Relaxed point defects in AgIrS2 (R-3m)

Each is one defect in a periodic cell, named by the atoms that it adds and removes. Nearby atoms may have rearranged, and its site needn't be the most stable one. Unless it was free, the lattice is the bulk crystal's, which may come from another functional.

One S vacancy (Ag16Ir16S31), relaxed in r2SCAN:
63
Lattice="7.1416 -4.1232 -7.1018 0 8.2464 -7.1018 0 0 21.3054" pbc="T T T"
Ir 5.407 3.122 -10.702
Ag 3.683 2.127 -7.149
S 5.329 -1.05 -4.758
S 3.581 2.068 -4.754
S 1.755 5.14 -4.758
Ir 5.358 1.018 -3.588
Ir 3.56 4.131 -3.588
Ir 3.574 -2.063 -3.539
Ir 0 4.127 -3.539
S 5.398 -3.116 -2.433
S 3.582 0.016 -2.395
S 1.805 3.094 -2.395
S 5.337 3.081 -2.397
S 0 6.233 -2.433
Ag 5.53 -3.193 -0.037
Ag 3.681 0.17 -0.026
Ag 5.214 3.01 -0.007
Ag 1.988 3.103 -0.026
Ag 0 6.385 -0.037
Ag 0 0 1.667
S 3.568 0.033 2.344
S 1.813 3.073 2.344
S 5.373 -3.102 2.352
S 5.349 3.088 2.383
S 0 6.204 2.352
Ir 1.735 -1.001 3.502
Ir 5.344 -1.025 3.514
Ir 0 2.003 3.502
Ir 1.784 5.141 3.514
Ir 3.568 2.06 3.563
S 3.524 -2.034 4.65
S 1.744 1.007 4.668
S 5.365 1.013 4.706
S 0 4.069 4.65
S 3.56 4.139 4.706
Ag 3.458 -1.997 7.054
Ag 5.448 0.85 7.076
Ag 1.612 0.931 7.064
Ag 0 3.993 7.054
Ag 3.46 4.294 7.076
S 3.56 -2.056 9.449
S 5.387 1.017 9.446
S 0 4.111 9.449
S 3.574 4.156 9.446
S 1.769 1.021 9.454
Ir 5.36 -3.095 10.638
Ir 3.582 0.008 10.615
Ir 1.797 3.098 10.615
Ir 0 6.19 10.638
Ir 0 0 10.656
S 1.804 -1.042 11.807
S 5.337 -1.029 11.808
S 0 2.084 11.807
S 3.618 2.089 11.752
S 1.777 5.136 11.808
Ag 1.928 -1.113 14.197
Ag 5.153 -1.02 14.178
Ag 0 2.226 14.197
Ag 1.693 4.973 14.178
S 1.793 -1.035 16.587
S 0 2.07 16.587
Ir 1.781 1.028 17.74
S 0 0 18.975
